Relaxed surfaces of BaRhPd7Bi24 (R3)

Miller indices refer to the conventional cell with roughly a = 13.9 Å, c = 17.1 Å. A slab's termination, or an adsorbate's site, needn't be the most stable one. Unless it was free, the lattice is the bulk crystal's, which may come from another functional.

A (10-11) slab (1 Ba, 24 Bi, 7 Pd and 1 Rh atoms), relaxed in r2SCAN with the first 17 atoms held:
33
Lattice="9.9114 0 0 0.0138 9.9114 0 0 0 24.1607" pbc="T T F"
Bi 0.021 1.573 6.638
Bi 0.029 8.391 6.614
Bi 1.549 4.986 6.717
Bi 8.421 4.985 6.732
Pd 2.401 2.505 7.673
Pd 7.553 2.502 7.681
Pd 2.406 7.466 7.67
Pd 7.566 7.468 7.676
Bi 3.39 0.029 8.303
Bi 6.526 0.029 8.293
Bi 4.972 3.416 8.447
Bi 4.986 6.538 8.426
Ba 0.011 0.011 10.04
Bi 1.621 3.388 10.089
Bi 8.354 3.413 10.061
Bi 1.627 6.533 10.063
Bi 8.362 6.54 10.054
Bi 6.545 0.039 11.601
Bi 3.399 0.064 11.596
Bi 4.962 3.427 11.627
Bi 5.004 6.545 11.574
Rh 2.513 2.462 12.448
Pd 2.519 7.52 12.449
Pd 7.506 7.513 12.45
Pd 7.484 2.476 12.454
Bi 1.564 4.954 13.227
Bi 8.438 4.991 13.36
Bi 0.075 1.581 13.47
Bi 0.057 8.406 13.517
Bi 3.451 1.592 14.847
Bi 6.553 1.581 14.883
Bi 3.461 8.434 14.87
Bi 6.552 8.448 14.868

A (10-11) slab (1 Ba, 24 Bi, 7 Pd and 1 Rh atoms), relaxed in r2SCAN with the first 16 atoms held:
33
Lattice="9.9114 0 0 0.0138 9.9114 0 0 0 24.1607" pbc="T T F"
Bi 6.549 1.575 6.723
Bi 3.458 8.435 6.743
Bi 6.548 8.442 6.737
Bi 3.448 1.588 6.771
Bi 0.043 8.404 8.122
Bi 0.063 1.568 8.172
Bi 8.406 4.987 8.23
Bi 1.521 4.953 8.438
Rh 2.501 2.497 9.138
Pd 7.478 2.5 9.131
Pd 2.515 7.474 9.135
Pd 7.485 7.475 9.139
Bi 6.535 0.037 10.014
Bi 3.39 0.063 10.016
Bi 4.955 3.42 9.982
Bi 4.992 6.548 10.03
Bi 1.579 3.426 11.503
Bi 8.371 3.446 11.506
Bi 1.602 6.496 11.522
Bi 8.39 6.488 11.508
Ba 0.013 9.905 11.588
Bi 4.967 3.418 13.19
Bi 4.987 6.534 13.213
Bi 3.383 0.029 13.338
Bi 6.525 0.022 13.35
Pd 2.386 2.511 13.914
Pd 7.559 2.507 13.891
Pd 2.395 7.458 13.916
Pd 7.582 7.453 13.89
Bi 1.543 4.987 14.883
Bi 8.419 4.978 14.857
Bi 0.013 1.574 14.956
Bi 0.027 8.379 14.986

A (10-11) slab with H added as an adsorbate (1 Ba, 24 Bi, 1 H, 7 Pd and 1 Rh atoms), relaxed in r2SCAN with the first 17 atoms held:
34
Lattice="9.9114 0 0 0.0138 9.9114 0 0 0 24.1607" pbc="T T F"
Bi 0.021 1.573 6.638
Bi 0.029 8.391 6.614
Bi 1.549 4.986 6.717
Bi 8.421 4.985 6.732
Pd 2.401 2.505 7.673
Pd 7.553 2.502 7.681
Pd 2.406 7.466 7.67
Pd 7.566 7.468 7.676
Bi 3.39 0.029 8.303
Bi 6.526 0.029 8.293
Bi 4.972 3.416 8.447
Bi 4.986 6.538 8.426
Ba 0.011 0.011 10.04
Bi 1.621 3.388 10.089
Bi 8.354 3.413 10.061
Bi 1.627 6.533 10.063
Bi 8.362 6.54 10.054
Bi 6.576 0.005 11.576
Bi 4.965 3.376 11.634
Bi 4.99 6.5 11.586
Bi 3.473 9.902 11.553
H 1.094 1.629 11.995
Rh 2.497 2.361 12.445
Pd 7.488 2.422 12.503
Pd 2.506 7.5 12.462
Pd 7.482 7.473 12.472
Bi 1.572 4.908 13.204
Bi 8.461 4.942 13.311
Bi 0.04 8.323 13.574
Bi 9.87 1.49 13.759
Bi 3.385 1.532 14.898
Bi 6.489 1.507 14.913
Bi 3.396 8.379 14.921
Bi 6.494 8.388 14.891

A (10-11) slab with H added as an adsorbate (1 Ba, 24 Bi, 1 H, 7 Pd and 1 Rh atoms), relaxed in r2SCAN with the first 16 atoms held:
34
Lattice="9.9114 0 0 0.0138 9.9114 0 0 0 24.1607" pbc="T T F"
Bi 6.549 1.575 6.723
Bi 3.458 8.435 6.743
Bi 6.548 8.442 6.737
Bi 3.448 1.588 6.771
Bi 0.043 8.404 8.122
Bi 0.063 1.568 8.172
Bi 8.406 4.987 8.23
Bi 1.521 4.953 8.438
Rh 2.501 2.497 9.138
Pd 7.478 2.5 9.131
Pd 2.515 7.474 9.135
Pd 7.485 7.475 9.139
Bi 6.535 0.037 10.014
Bi 3.39 0.063 10.016
Bi 4.955 3.42 9.982
Bi 4.992 6.548 10.03
Bi 1.599 3.411 11.503
Bi 8.402 3.511 11.484
Bi 8.417 6.556 11.525
Ba 0.001 0.038 11.598
Bi 1.622 6.478 11.567
Bi 4.978 3.484 13.18
Bi 4.999 6.6 13.221
Bi 3.394 0.058 13.287
Bi 6.545 0.081 13.355
Pd 7.559 2.577 13.862
Pd 2.407 7.513 13.936
Pd 7.595 7.517 13.902
Pd 2.405 2.527 13.974
Bi 8.441 5.041 14.84
Bi 9.886 1.638 14.998
Bi 1.565 5.057 14.952
Bi 0.043 8.43 15.012
H 2.912 1.975 15.373

A (10-11) slab with CO added as an adsorbate (1 Ba, 24 Bi, 1 C, 1 O, 7 Pd and 1 Rh atoms), relaxed in r2SCAN with the first 16 atoms held:
35
Lattice="9.9114 0 0 0.0138 9.9114 0 0 0 24.1607" pbc="T T F"
Bi 6.549 1.575 6.723
Bi 3.458 8.435 6.743
Bi 6.548 8.442 6.737
Bi 3.448 1.588 6.771
Bi 0.043 8.404 8.122
Bi 0.063 1.568 8.172
Bi 8.406 4.987 8.23
Bi 1.521 4.953 8.438
Rh 2.501 2.497 9.138
Pd 7.478 2.5 9.131
Pd 2.515 7.474 9.135
Pd 7.485 7.475 9.139
Bi 6.535 0.037 10.014
Bi 3.39 0.063 10.016
Bi 4.955 3.42 9.982
Bi 4.992 6.548 10.03
Bi 8.433 3.467 11.499
Bi 1.581 6.429 11.525
Bi 8.379 6.51 11.526
Bi 1.644 3.344 11.598
Ba 9.901 9.896 11.6
Bi 5.007 3.518 13.124
Bi 3.393 0.026 13.214
Bi 4.953 6.623 13.218
Bi 6.526 0.054 13.342
Pd 7.528 2.556 13.86
Pd 2.335 7.52 13.883
Pd 7.549 7.486 13.9
Pd 2.472 2.548 14.112
Bi 8.357 5.022 14.869
Bi 9.799 1.598 15.012
Bi 1.47 5.132 14.979
Bi 9.895 8.419 15.017
C 3.181 2.205 15.874
O 3.6 1.998 16.914

A (10-11) slab with CO added as an adsorbate (1 Ba, 24 Bi, 1 C, 1 O, 7 Pd and 1 Rh atoms), relaxed in r2SCAN with the first 17 atoms held:
35
Lattice="9.9114 0 0 0.0138 9.9114 0 0 0 24.1607" pbc="T T F"
Bi 0.021 1.573 6.638
Bi 0.029 8.391 6.614
Bi 1.549 4.986 6.717
Bi 8.421 4.985 6.732
Pd 2.401 2.505 7.673
Pd 7.553 2.502 7.681
Pd 2.406 7.466 7.67
Pd 7.566 7.468 7.676
Bi 3.39 0.029 8.303
Bi 6.526 0.029 8.293
Bi 4.972 3.416 8.447
Bi 4.986 6.538 8.426
Ba 0.011 0.011 10.04
Bi 1.621 3.388 10.089
Bi 8.354 3.413 10.061
Bi 1.627 6.533 10.063
Bi 8.362 6.54 10.054
Bi 5.016 3.472 11.53
Bi 6.507 0.038 11.56
Bi 4.96 6.584 11.581
Bi 3.344 0.156 11.664
Pd 7.477 7.505 12.439
Pd 7.443 2.466 12.476
Pd 2.451 7.585 12.457
Rh 2.608 2.682 12.821
Bi 1.057 5.118 12.963
Bi 9.899 8.495 13.524
Bi 0.007 1.644 13.578
Bi 8.023 4.975 13.584
C 3.419 3.799 14.05
O 3.974 4.495 14.795
Bi 6.489 1.448 14.92
Bi 3.525 8.069 14.885
Bi 6.609 8.322 14.936
Bi 3.408 1.167 15.11
